Relaxed structures from a DFT study of CF4 adsorbed on Co(0001)

They can include metastable forms and reference structures, such as a clean host or a free molecule. Learned potentials proposed many of the starting structures, and made any amorphous part.

A slab (CCo64F4, net moment 103.9 μB), relaxed in rev-vdW-DF2 with the first 32 atoms held:
69
Lattice="9.913 0 0 -4.9565 8.5849 0 0 0 25" pbc="T T F"
Co 0 1.431 6
Co 2.478 1.431 6
Co 4.957 1.431 6
Co 7.435 1.431 6
Co -1.239 3.577 6
Co 1.239 3.577 6
Co 3.717 3.577 6
Co 6.196 3.577 6
Co -2.478 5.723 6
Co 0 5.723 6
Co 2.478 5.723 6
Co 4.957 5.723 6
Co -3.717 7.87 6
Co -1.239 7.87 6
Co 1.239 7.87 6
Co 3.717 7.87 6
Co 1.239 0.715 8.001
Co 3.717 0.715 8.001
Co 6.196 0.715 8.001
Co 8.674 0.715 8.001
Co 0 2.862 8.001
Co 2.478 2.862 8.001
Co 4.957 2.862 8.001
Co 7.435 2.862 8.001
Co -1.239 5.008 8.001
Co 1.239 5.008 8.001
Co 3.717 5.008 8.001
Co 6.196 5.008 8.001
Co -2.478 7.154 8.001
Co 0 7.154 8.001
Co 2.478 7.154 8.001
Co 4.957 7.154 8.001
Co 0.011 1.425 10.041
Co 2.489 1.425 10.041
Co 4.967 1.425 10.041
Co 7.446 1.425 10.041
Co -1.228 3.571 10.042
Co 1.25 3.571 10.042
Co 3.728 3.571 10.041
Co 6.207 3.571 10.041
Co -2.467 5.717 10.041
Co 0.011 5.717 10.041
Co 2.489 5.717 10.041
Co 4.967 5.717 10.041
Co -3.707 7.864 10.041
Co -1.228 7.863 10.041
Co 1.25 7.863 10.041
Co 3.728 7.864 10.041
Co 1.247 0.711 11.983
Co 3.724 0.711 11.981
Co 6.204 0.711 11.982
Co 8.682 0.711 11.983
Co 0.008 2.857 11.984
Co 2.486 2.858 11.983
Co 4.964 2.858 11.982
Co 7.443 2.858 11.983
Co -1.231 5.004 11.984
Co 1.247 5.004 11.984
Co 3.725 5.004 11.983
Co 6.204 5.004 11.983
Co -2.471 7.15 11.983
Co 0.008 7.149 11.983
Co 2.486 7.15 11.983
Co 4.964 7.15 11.984
F 3.845 0.772 15.457
F 6.028 0.768 15.477
F 4.94 2.66 15.478
C 4.933 1.398 15.916
F 4.921 1.39 17.251

A slab (CCo64F4, net moment 103.9 μB), relaxed in rev-vdW-DF2 with the first 32 atoms held:
69
Lattice="9.913 0 0 -4.9565 8.5849 0 0 0 25" pbc="T T F"
Co 0 1.431 6
Co 2.478 1.431 6
Co 4.957 1.431 6
Co 7.435 1.431 6
Co -1.239 3.577 6
Co 1.239 3.577 6
Co 3.717 3.577 6
Co 6.196 3.577 6
Co -2.478 5.723 6
Co 0 5.723 6
Co 2.478 5.723 6
Co 4.957 5.723 6
Co -3.717 7.87 6
Co -1.239 7.87 6
Co 1.239 7.87 6
Co 3.717 7.87 6
Co 1.239 0.715 8.001
Co 3.717 0.715 8.001
Co 6.196 0.715 8.001
Co 8.674 0.715 8.001
Co 0 2.862 8.001
Co 2.478 2.862 8.001
Co 4.957 2.862 8.001
Co 7.435 2.862 8.001
Co -1.239 5.008 8.001
Co 1.239 5.008 8.001
Co 3.717 5.008 8.001
Co 6.196 5.008 8.001
Co -2.478 7.154 8.001
Co 0 7.154 8.001
Co 2.478 7.154 8.001
Co 4.957 7.154 8.001
Co 0.01 1.425 10.041
Co 2.489 1.425 10.041
Co 4.967 1.425 10.041
Co 7.445 1.425 10.041
Co -1.229 3.571 10.041
Co 1.249 3.571 10.041
Co 3.728 3.571 10.041
Co 6.206 3.571 10.041
Co -2.468 5.717 10.041
Co 0.01 5.717 10.041
Co 2.489 5.717 10.041
Co 4.967 5.717 10.041
Co -3.707 7.864 10.041
Co -1.229 7.864 10.041
Co 1.249 7.864 10.041
Co 3.727 7.864 10.041
Co 1.245 0.712 11.982
Co 3.725 0.712 11.982
Co 6.203 0.711 11.983
Co 8.681 0.711 11.983
Co 0.007 2.858 11.983
Co 2.485 2.858 11.983
Co 4.964 2.858 11.983
Co 7.442 2.858 11.984
Co -1.232 5.004 11.983
Co 1.246 5.004 11.984
Co 3.725 5.004 11.984
Co 6.203 5.003 11.983
Co -2.471 7.149 11.982
Co 0.007 7.15 11.983
Co 4.963 7.15 11.983
Co 2.485 7.15 11.984
F 3.57 0.564 15.504
F 1.391 0.687 15.486
F -2.582 7.324 15.493
C -2.515 8.581 15.94
F -2.526 8.581 17.274

A slab (CCo64F4, net moment 103.9 μB), relaxed in rev-vdW-DF2 with the first 32 atoms held:
69
Lattice="9.913 0 0 -4.9565 8.5849 0 0 0 25" pbc="T T F"
Co 0 1.431 6
Co 2.478 1.431 6
Co 4.957 1.431 6
Co 7.435 1.431 6
Co -1.239 3.577 6
Co 1.239 3.577 6
Co 3.717 3.577 6
Co 6.196 3.577 6
Co -2.478 5.723 6
Co 0 5.723 6
Co 2.478 5.723 6
Co 4.957 5.723 6
Co -3.717 7.87 6
Co -1.239 7.87 6
Co 1.239 7.87 6
Co 3.717 7.87 6
Co 1.239 0.715 8.001
Co 3.717 0.715 8.001
Co 6.196 0.715 8.001
Co 8.674 0.715 8.001
Co 0 2.862 8.001
Co 2.478 2.862 8.001
Co 4.957 2.862 8.001
Co 7.435 2.862 8.001
Co -1.239 5.008 8.001
Co 1.239 5.008 8.001
Co 3.717 5.008 8.001
Co 6.196 5.008 8.001
Co -2.478 7.154 8.001
Co 0 7.154 8.001
Co 2.478 7.154 8.001
Co 4.957 7.154 8.001
Co 0.011 1.425 10.041
Co 2.489 1.425 10.041
Co 4.967 1.425 10.041
Co 7.446 1.425 10.041
Co -1.228 3.571 10.041
Co 1.25 3.571 10.042
Co 3.728 3.571 10.041
Co 6.207 3.571 10.041
Co -2.467 5.717 10.041
Co 0.011 5.717 10.041
Co 2.489 5.717 10.041
Co 4.967 5.717 10.041
Co -3.707 7.864 10.041
Co -1.228 7.863 10.041
Co 1.25 7.863 10.041
Co 3.728 7.863 10.041
Co 1.247 0.711 11.983
Co 3.725 0.711 11.982
Co 6.204 0.711 11.981
Co 8.682 0.711 11.983
Co 0.008 2.857 11.984
Co 2.486 2.858 11.983
Co 4.965 2.858 11.982
Co 7.443 2.858 11.982
Co -1.231 5.004 11.984
Co 1.247 5.003 11.984
Co 3.725 5.004 11.983
Co 6.204 5.004 11.983
Co -2.47 7.15 11.983
Co 0.008 7.149 11.983
Co 2.486 7.149 11.983
Co 4.964 7.15 11.984
F 3.917 0.837 15.48
F 6.098 0.754 15.459
F 5.079 2.684 15.472
C 5.035 1.424 15.916
F 5.049 1.423 17.25

A slab (CCo64F4, net moment 103.9 μB), relaxed in rev-vdW-DF2 with the first 32 atoms held:
69
Lattice="9.913 0 0 -4.9565 8.5849 0 0 0 25" pbc="T T F"
Co 0 1.431 6
Co 2.478 1.431 6
Co 4.957 1.431 6
Co 7.435 1.431 6
Co -1.239 3.577 6
Co 1.239 3.577 6
Co 3.717 3.577 6
Co 6.196 3.577 6
Co -2.478 5.723 6
Co 0 5.723 6
Co 2.478 5.723 6
Co 4.957 5.723 6
Co -3.717 7.87 6
Co -1.239 7.87 6
Co 1.239 7.87 6
Co 3.717 7.87 6
Co 1.239 0.715 8.001
Co 3.717 0.715 8.001
Co 6.196 0.715 8.001
Co 8.674 0.715 8.001
Co 0 2.862 8.001
Co 2.478 2.862 8.001
Co 4.957 2.862 8.001
Co 7.435 2.862 8.001
Co -1.239 5.008 8.001
Co 1.239 5.008 8.001
Co 3.717 5.008 8.001
Co 6.196 5.008 8.001
Co -2.478 7.154 8.001
Co 0 7.154 8.001
Co 2.478 7.154 8.001
Co 4.957 7.154 8.001
Co 0.011 1.425 10.041
Co 2.489 1.425 10.042
Co 4.967 1.425 10.041
Co 7.445 1.425 10.041
Co -1.229 3.571 10.041
Co 1.25 3.571 10.041
Co 3.728 3.571 10.041
Co 6.206 3.571 10.041
Co -2.468 5.717 10.041
Co 0.01 5.717 10.041
Co 2.489 5.717 10.041
Co 4.967 5.717 10.041
Co -3.707 7.863 10.041
Co -1.229 7.864 10.041
Co 1.25 7.864 10.041
Co 3.728 7.864 10.041
Co 1.247 0.711 11.984
Co 3.725 0.711 11.984
Co 6.203 0.711 11.983
Co 8.682 0.711 11.983
Co 0.008 2.857 11.983
Co 2.486 2.857 11.983
Co 4.964 2.857 11.983
Co 7.442 2.857 11.984
Co -1.232 5.003 11.983
Co 1.246 5.003 11.981
Co 3.726 5.003 11.982
Co 6.204 5.003 11.983
Co -2.47 7.15 11.984
Co 0.007 7.15 11.983
Co 4.965 7.15 11.983
Co 2.486 7.151 11.981
F 3.467 5.05 15.503
F 1.292 5.223 15.471
F 2.53 7.02 15.459
C 2.424 5.771 15.923
F 2.405 5.792 17.257

A slab (CCo64F4, net moment 103.9 μB), relaxed in rev-vdW-DF2 with the first 32 atoms held:
69
Lattice="9.913 0 0 -4.9565 8.5849 0 0 0 25" pbc="T T F"
Co 0 1.431 6
Co 2.478 1.431 6
Co 4.957 1.431 6
Co 7.435 1.431 6
Co -1.239 3.577 6
Co 1.239 3.577 6
Co 3.717 3.577 6
Co 6.196 3.577 6
Co -2.478 5.723 6
Co 0 5.723 6
Co 2.478 5.723 6
Co 4.957 5.723 6
Co -3.717 7.87 6
Co -1.239 7.87 6
Co 1.239 7.87 6
Co 3.717 7.87 6
Co 1.239 0.715 8.001
Co 3.717 0.715 8.001
Co 6.196 0.715 8.001
Co 8.674 0.715 8.001
Co 0 2.862 8.001
Co 2.478 2.862 8.001
Co 4.957 2.862 8.001
Co 7.435 2.862 8.001
Co -1.239 5.008 8.001
Co 1.239 5.008 8.001
Co 3.717 5.008 8.001
Co 6.196 5.008 8.001
Co -2.478 7.154 8.001
Co 0 7.154 8.001
Co 2.478 7.154 8.001
Co 4.957 7.154 8.001
Co 0.011 1.424 10.041
Co 2.489 1.424 10.041
Co 4.967 1.424 10.041
Co 7.445 1.425 10.041
Co -1.229 3.571 10.041
Co 1.25 3.57 10.041
Co 3.728 3.57 10.041
Co 6.206 3.571 10.041
Co -2.468 5.717 10.041
Co 0.01 5.717 10.041
Co 2.489 5.717 10.041
Co 4.967 5.717 10.041
Co -3.707 7.863 10.042
Co -1.229 7.863 10.042
Co 1.25 7.863 10.041
Co 3.728 7.863 10.041
Co 1.247 0.711 11.984
Co 3.725 0.711 11.984
Co 6.203 0.711 11.983
Co 8.682 0.711 11.983
Co 0.007 2.856 11.983
Co 2.486 2.856 11.983
Co 4.964 2.857 11.983
Co 7.442 2.857 11.984
Co -1.232 5.003 11.983
Co 1.246 5.002 11.981
Co 3.726 5.002 11.982
Co 6.204 5.003 11.983
Co -2.471 7.149 11.984
Co 0.007 7.15 11.983
Co 4.965 7.15 11.983
Co 2.486 7.15 11.982
F 3.52 5.042 15.489
F 1.338 5.085 15.456
F 2.466 6.953 15.462
C 2.435 5.696 15.915
F 2.415 5.704 17.249
